Relaxed structures from a DFT study of O3 adsorbed on amorphous HfO2 with 6.7 F per nm²

They can include metastable forms and reference structures, such as a clean host or a free molecule. Learned potentials proposed many of the starting structures, and made any amorphous part.

A slab (F8H6Hf28O58), relaxed in r2SCAN+rVV10 with the first 49 atoms held:
100
Lattice="11.0452 0 0 -0.3012 10.8186 0 0 0 30" pbc="T T F"
H 3.936 6.808 5
O 4.146 7.473 5.655
H 0.503 1.544 6.021
H 2.618 3.776 6.006
O 1.034 0.885 6.479
O 1.971 3.436 6.627
H 6.892 8.544 6.691
O 1.544 9.102 6.869
O 9.528 8.735 7.066
Hf 3.057 7.979 7.209
H 4.377 10.627 7.22
O 2.018 6.307 7.3
O 4.565 9.685 7.311
O 6.901 8.257 7.61
Hf -0.088 9.996 7.559
O 10.165 4.413 7.75
Hf 2.333 1.742 7.914
O 4.261 1.958 7.916
Hf 1.026 4.792 7.981
H 6.879 6.044 7.958
O 9.872 0.572 8.287
O 6.962 5.309 8.578
O 7.571 2.533 8.751
Hf 8.725 8.243 8.782
O 1.72 0.124 8.932
Hf 5.617 9.168 9.042
O 1.548 3.061 9.13
Hf 8.717 4.309 9.109
O 3.958 7.954 9.117
Hf 5.618 2.347 9.356
O 9.403 6.454 9.389
O 10.53 9.066 9.431
O 5.564 0.263 9.567
Hf 8.797 1.012 9.78
O 7.66 9.826 9.836
O 0.983 5.385 9.872
O 5.046 4.194 9.951
O 6.887 7.56 9.973
O 9.74 2.813 10.215
Hf 6.206 5.764 10.69
O 1.466 8.172 10.661
Hf 0.733 10.249 10.7
Hf -0.152 6.857 10.828
Hf 0.517 3.438 10.92
O 7.726 4.499 10.956
O 4.279 2.079 11.061
O 6.846 1.814 11.203
Hf 3.387 7.977 11.179
O 5.192 9.052 11.168
O 9.971 0.2 11.257
O 0.969 1.484 11.35
O 4.179 6.145 11.361
O 10.298 5.038 11.605
O 2.756 10.185 11.576
Hf 5.192 0.329 11.661
Hf 4.039 3.957 11.818
O 9.399 8.123 11.814
Hf 7.373 8.709 11.77
O 2.047 4.089 12.179
O 6.853 6.834 12.393
Hf 7.387 3.179 12.614
O 6.697 10.449 12.581
O 5.778 4.403 12.657
O 0.403 9.887 12.728
O 0.397 6.85 12.93
Hf 10.728 1.062 13.008
O -0.045 3.139 13.238
O 2.97 8.085 13.236
O 8.792 1.77 13.331
O 4.406 0.141 13.528
O 3.792 2.738 13.536
Hf 10.3 5.12 13.594
O 8.316 4.721 13.749
Hf 2.216 10.096 13.742
Hf 10.117 8.584 13.767
O 7.873 8.627 13.934
O 1.521 1.181 14.024
O 6.402 1.926 13.989
Hf 1.921 3.298 14.124
Hf 7.489 6.583 14.247
Hf 7.771 0.278 14.287
O 9.524 10.503 14.308
O 3.312 5.161 14.38
Hf 1.907 6.848 14.408
O 9.489 6.793 14.626
O 0.851 5.016 14.838
F 5.479 7.109 14.776
Hf 4.609 1.59 14.93
O 0.944 8.595 14.864
F 3.004 10.815 15.623
F 6.151 0.197 15.686
F 5.2 3.502 15.8
Hf 4.636 5.483 15.784
F 2.86 2.619 15.867
F 6.774 5.533 15.912
F 3.175 7.05 16.05
O 8.6 1.474 16.208
O 8.182 10.163 16.455
O 8.816 0.461 16.985
F 4.222 5.281 17.62

A slab (F8H6Hf28O58), relaxed in r2SCAN+rVV10 with the first 49 atoms held:
100
Lattice="11.0452 0 0 -0.3012 10.8186 0 0 0 30" pbc="T T F"
H 3.936 6.808 5
O 4.146 7.473 5.655
H 0.503 1.544 6.021
H 2.618 3.776 6.006
O 1.034 0.885 6.479
O 1.971 3.436 6.627
H 6.892 8.544 6.691
O 1.544 9.102 6.869
O 9.528 8.735 7.066
Hf 3.057 7.979 7.209
H 4.377 10.627 7.22
O 2.018 6.307 7.3
O 4.565 9.685 7.311
O 6.901 8.257 7.61
Hf -0.088 9.996 7.559
O 10.165 4.413 7.75
Hf 2.333 1.742 7.914
O 4.261 1.958 7.916
Hf 1.026 4.792 7.981
H 6.879 6.044 7.958
O 9.872 0.572 8.287
O 6.962 5.309 8.578
O 7.571 2.533 8.751
Hf 8.725 8.243 8.782
O 1.72 0.124 8.932
Hf 5.617 9.168 9.042
O 1.548 3.061 9.13
Hf 8.717 4.309 9.109
O 3.958 7.954 9.117
Hf 5.618 2.347 9.356
O 9.403 6.454 9.389
O 10.53 9.066 9.431
O 5.564 0.263 9.567
Hf 8.797 1.012 9.78
O 7.66 9.826 9.836
O 0.983 5.385 9.872
O 5.046 4.194 9.951
O 6.887 7.56 9.973
O 9.74 2.813 10.215
Hf 6.206 5.764 10.69
O 1.466 8.172 10.661
Hf 0.733 10.249 10.7
Hf -0.152 6.857 10.828
Hf 0.517 3.438 10.92
O 7.726 4.499 10.956
O 4.279 2.079 11.061
O 6.846 1.814 11.203
Hf 3.387 7.977 11.179
O 5.192 9.052 11.168
O 9.977 0.203 11.25
O 0.985 1.486 11.37
O 4.181 6.146 11.361
O 10.29 5.043 11.599
O 2.766 10.18 11.578
Hf 5.185 0.324 11.654
Hf 4.038 3.956 11.816
O 9.4 8.125 11.818
Hf 7.376 8.708 11.765
O 2.053 4.099 12.182
O 6.861 6.829 12.388
Hf 7.385 3.189 12.604
O 6.7 10.455 12.56
O 5.775 4.408 12.659
O 0.411 9.888 12.734
O 0.402 6.847 12.927
Hf 10.729 1.058 13.02
O -0.03 3.149 13.202
O 2.975 8.081 13.239
O 8.788 1.772 13.285
O 4.419 0.139 13.53
O 3.796 2.733 13.542
Hf 10.301 5.123 13.586
Hf 2.23 10.084 13.74
O 8.32 4.714 13.757
Hf 10.118 8.588 13.767
O 7.856 8.623 13.937
O 1.538 1.179 14.02
O 6.41 1.937 13.997
Hf 1.923 3.304 14.132
Hf 7.788 0.288 14.247
Hf 7.486 6.583 14.245
O 9.497 10.479 14.315
O 3.307 5.149 14.392
Hf 1.906 6.844 14.411
O 9.487 6.795 14.62
O 0.846 5.018 14.838
F 5.471 7.095 14.764
Hf 4.626 1.587 14.925
O 0.948 8.591 14.865
O 10.502 2.061 15.523
F 3.026 10.808 15.623
F 6.252 0.138 15.659
F 5.208 3.501 15.805
Hf 4.637 5.478 15.79
F 2.87 2.612 15.866
F 6.777 5.54 15.92
F 3.176 7.046 16.051
O 8.564 1.313 16.256
O 9.683 1.936 16.482
F 4.228 5.283 17.627

A slab (F8H6Hf28O58), relaxed in r2SCAN+rVV10 with the first 49 atoms held:
100
Lattice="11.0452 0 0 -0.3012 10.8186 0 0 0 30" pbc="T T F"
H 3.936 6.808 5
O 4.146 7.473 5.655
H 0.503 1.544 6.021
H 2.618 3.776 6.006
O 1.034 0.885 6.479
O 1.971 3.436 6.627
H 6.892 8.544 6.691
O 1.544 9.102 6.869
O 9.528 8.735 7.066
Hf 3.057 7.979 7.209
H 4.377 10.627 7.22
O 2.018 6.307 7.3
O 4.565 9.685 7.311
O 6.901 8.257 7.61
Hf -0.088 9.996 7.559
O 10.165 4.413 7.75
Hf 2.333 1.742 7.914
O 4.261 1.958 7.916
Hf 1.026 4.792 7.981
H 6.879 6.044 7.958
O 9.872 0.572 8.287
O 6.962 5.309 8.578
O 7.571 2.533 8.751
Hf 8.725 8.243 8.782
O 1.72 0.124 8.932
Hf 5.617 9.168 9.042
O 1.548 3.061 9.13
Hf 8.717 4.309 9.109
O 3.958 7.954 9.117
Hf 5.618 2.347 9.356
O 9.403 6.454 9.389
O 10.53 9.066 9.431
O 5.564 0.263 9.567
Hf 8.797 1.012 9.78
O 7.66 9.826 9.836
O 0.983 5.385 9.872
O 5.046 4.194 9.951
O 6.887 7.56 9.973
O 9.74 2.813 10.215
Hf 6.206 5.764 10.69
O 1.466 8.172 10.661
Hf 0.733 10.249 10.7
Hf -0.152 6.857 10.828
Hf 0.517 3.438 10.92
O 7.726 4.499 10.956
O 4.279 2.079 11.061
O 6.846 1.814 11.203
Hf 3.387 7.977 11.179
O 5.192 9.052 11.168
O 9.978 0.202 11.248
O 0.988 1.486 11.371
O 4.181 6.146 11.361
O 10.29 5.043 11.599
O 2.767 10.179 11.578
Hf 5.185 0.324 11.654
Hf 4.038 3.956 11.815
O 9.401 8.126 11.817
Hf 7.376 8.708 11.766
O 2.053 4.101 12.182
O 6.861 6.83 12.388
Hf 7.385 3.19 12.603
O 6.7 10.454 12.564
O 5.774 4.409 12.658
O 0.411 9.888 12.734
O 0.402 6.847 12.928
Hf 10.727 1.06 13.018
O -0.031 3.149 13.202
O 2.974 8.082 13.239
O 8.787 1.773 13.283
O 4.419 0.141 13.53
O 3.795 2.734 13.541
Hf 10.301 5.121 13.586
Hf 2.231 10.082 13.739
O 8.319 4.715 13.756
Hf 10.117 8.587 13.766
O 7.86 8.621 13.937
O 1.534 1.179 14.021
O 6.411 1.941 14
Hf 1.922 3.305 14.13
Hf 7.787 0.295 14.247
Hf 7.487 6.583 14.245
O 9.497 10.481 14.313
O 3.305 5.151 14.393
Hf 1.905 6.844 14.411
O 9.488 6.794 14.621
O 0.845 5.017 14.839
F 5.471 7.096 14.764
Hf 4.625 1.588 14.926
O 0.948 8.592 14.865
O 10.513 2.031 15.557
F 3.024 10.808 15.622
F 6.248 0.146 15.662
F 5.205 3.502 15.808
Hf 4.637 5.481 15.791
F 2.868 2.611 15.865
F 6.776 5.54 15.92
F 3.175 7.048 16.051
O 8.605 1.223 16.292
O 9.744 1.801 16.535
F 4.229 5.287 17.628

A slab (F8H6Hf28O58), relaxed in r2SCAN+rVV10 with the first 49 atoms held:
100
Lattice="11.0452 0 0 -0.3012 10.8186 0 0 0 30" pbc="T T F"
H 3.936 6.808 5
O 4.146 7.473 5.655
H 0.503 1.544 6.021
H 2.618 3.776 6.006
O 1.034 0.885 6.479
O 1.971 3.436 6.627
H 6.892 8.544 6.691
O 1.544 9.102 6.869
O 9.528 8.735 7.066
Hf 3.057 7.979 7.209
H 4.377 10.627 7.22
O 2.018 6.307 7.3
O 4.565 9.685 7.311
O 6.901 8.257 7.61
Hf -0.088 9.996 7.559
O 10.165 4.413 7.75
Hf 2.333 1.742 7.914
O 4.261 1.958 7.916
Hf 1.026 4.792 7.981
H 6.879 6.044 7.958
O 9.872 0.572 8.287
O 6.962 5.309 8.578
O 7.571 2.533 8.751
Hf 8.725 8.243 8.782
O 1.72 0.124 8.932
Hf 5.617 9.168 9.042
O 1.548 3.061 9.13
Hf 8.717 4.309 9.109
O 3.958 7.954 9.117
Hf 5.618 2.347 9.356
O 9.403 6.454 9.389
O 10.53 9.066 9.431
O 5.564 0.263 9.567
Hf 8.797 1.012 9.78
O 7.66 9.826 9.836
O 0.983 5.385 9.872
O 5.046 4.194 9.951
O 6.887 7.56 9.973
O 9.74 2.813 10.215
Hf 6.206 5.764 10.69
O 1.466 8.172 10.661
Hf 0.733 10.249 10.7
Hf -0.152 6.857 10.828
Hf 0.517 3.438 10.92
O 7.726 4.499 10.956
O 4.279 2.079 11.061
O 6.846 1.814 11.203
Hf 3.387 7.977 11.179
O 5.192 9.052 11.168
O 10.02 0.227 11.239
O 0.954 1.466 11.356
O 4.175 6.144 11.361
O 10.3 5.032 11.601
O 2.747 10.185 11.568
Hf 5.213 0.334 11.67
Hf 4.042 3.955 11.821
O 9.397 8.139 11.807
Hf 7.362 8.7 11.787
O 2.043 4.069 12.169
O 6.849 6.824 12.396
Hf 7.387 3.172 12.626
O 6.706 10.444 12.596
O 5.778 4.401 12.659
O 0.403 9.887 12.728
O 0.395 6.845 12.923
Hf 10.726 1.057 13.052
O -0.042 3.137 13.239
O 2.968 8.085 13.235
O 8.792 1.766 13.334
O 4.394 0.144 13.516
O 3.785 2.738 13.534
Hf 10.298 5.116 13.593
O 8.316 4.714 13.749
Hf 2.217 10.086 13.736
Hf 10.113 8.58 13.77
O 7.871 8.604 13.933
O 1.518 1.186 14.026
O 6.391 1.921 13.98
Hf 1.923 3.302 14.132
Hf 7.773 0.281 14.332
Hf 7.487 6.574 14.254
O 9.516 10.49 14.289
O 3.308 5.157 14.373
Hf 1.903 6.846 14.41
O 9.49 6.784 14.623
O 0.849 5.019 14.837
F 5.473 7.099 14.77
Hf 4.603 1.583 14.932
O 0.939 8.588 14.861
F 2.987 10.807 15.611
F 6.093 0.196 15.674
F 5.194 3.499 15.791
Hf 4.632 5.477 15.783
F 2.856 2.616 15.868
F 6.768 5.528 15.917
F 3.171 7.046 16.045
O 8.547 1.461 16.197
O 8.083 10.127 16.427
O 8.721 0.428 16.997
F 4.206 5.271 17.613

A slab (F8H6Hf28O58), relaxed in r2SCAN+rVV10 with the first 49 atoms held:
100
Lattice="11.0452 0 0 -0.3012 10.8186 0 0 0 30" pbc="T T F"
H 3.936 6.808 5
O 4.146 7.473 5.655
H 0.503 1.544 6.021
H 2.618 3.776 6.006
O 1.034 0.885 6.479
O 1.971 3.436 6.627
H 6.892 8.544 6.691
O 1.544 9.102 6.869
O 9.528 8.735 7.066
Hf 3.057 7.979 7.209
H 4.377 10.627 7.22
O 2.018 6.307 7.3
O 4.565 9.685 7.311
O 6.901 8.257 7.61
Hf -0.088 9.996 7.559
O 10.165 4.413 7.75
Hf 2.333 1.742 7.914
O 4.261 1.958 7.916
Hf 1.026 4.792 7.981
H 6.879 6.044 7.958
O 9.872 0.572 8.287
O 6.962 5.309 8.578
O 7.571 2.533 8.751
Hf 8.725 8.243 8.782
O 1.72 0.124 8.932
Hf 5.617 9.168 9.042
O 1.548 3.061 9.13
Hf 8.717 4.309 9.109
O 3.958 7.954 9.117
Hf 5.618 2.347 9.356
O 9.403 6.454 9.389
O 10.53 9.066 9.431
O 5.564 0.263 9.567
Hf 8.797 1.012 9.78
O 7.66 9.826 9.836
O 0.983 5.385 9.872
O 5.046 4.194 9.951
O 6.887 7.56 9.973
O 9.74 2.813 10.215
Hf 6.206 5.764 10.69
O 1.466 8.172 10.661
Hf 0.733 10.249 10.7
Hf -0.152 6.857 10.828
Hf 0.517 3.438 10.92
O 7.726 4.499 10.956
O 4.279 2.079 11.061
O 6.846 1.814 11.203
Hf 3.387 7.977 11.179
O 5.192 9.052 11.168
O 10.105 0.293 11.237
O 0.867 1.418 11.367
O 4.177 6.146 11.357
O 10.29 5.033 11.579
O 2.735 10.188 11.571
Hf 5.251 0.342 11.678
Hf 4.055 3.952 11.828
O 9.397 8.162 11.795
Hf 7.35 8.678 11.81
O 2.065 4.039 12.148
O 6.855 6.794 12.389
Hf 7.392 3.191 12.608
O 6.747 10.447 12.587
O 5.787 4.419 12.665
O 0.396 9.895 12.751
O 0.394 6.832 12.91
O 0.004 3.149 13.139
Hf 10.758 1.052 13.227
O 2.972 8.069 13.229
O 8.804 1.784 13.264
O 4.424 0.121 13.513
O 3.805 2.74 13.545
Hf 10.307 5.094 13.579
Hf 2.242 10.066 13.723
O 8.332 4.681 13.756
Hf 10.104 8.549 13.767
O 6.373 1.932 13.931
O 7.854 8.53 13.936
O 1.632 1.18 13.965
Hf 1.933 3.3 14.15
Hf 7.789 0.383 14.322
Hf 7.482 6.534 14.255
O 9.442 10.418 14.276
O 3.302 5.13 14.376
Hf 1.901 6.836 14.413
O 9.496 6.749 14.616
F 5.459 7.051 14.744
O 0.85 5.015 14.823
Hf 4.611 1.57 14.926
O 0.936 8.564 14.859
O 10.677 1.936 15.405
F 3.021 10.778 15.606
F 6.189 0.196 15.675
F 5.217 3.478 15.79
Hf 4.632 5.446 15.787
F 2.881 2.595 15.872
F 6.766 5.526 15.942
F 3.175 7.028 16.038
O 8.534 1.443 16.063
O 9.664 2.169 16.243
F 4.19 5.246 17.612
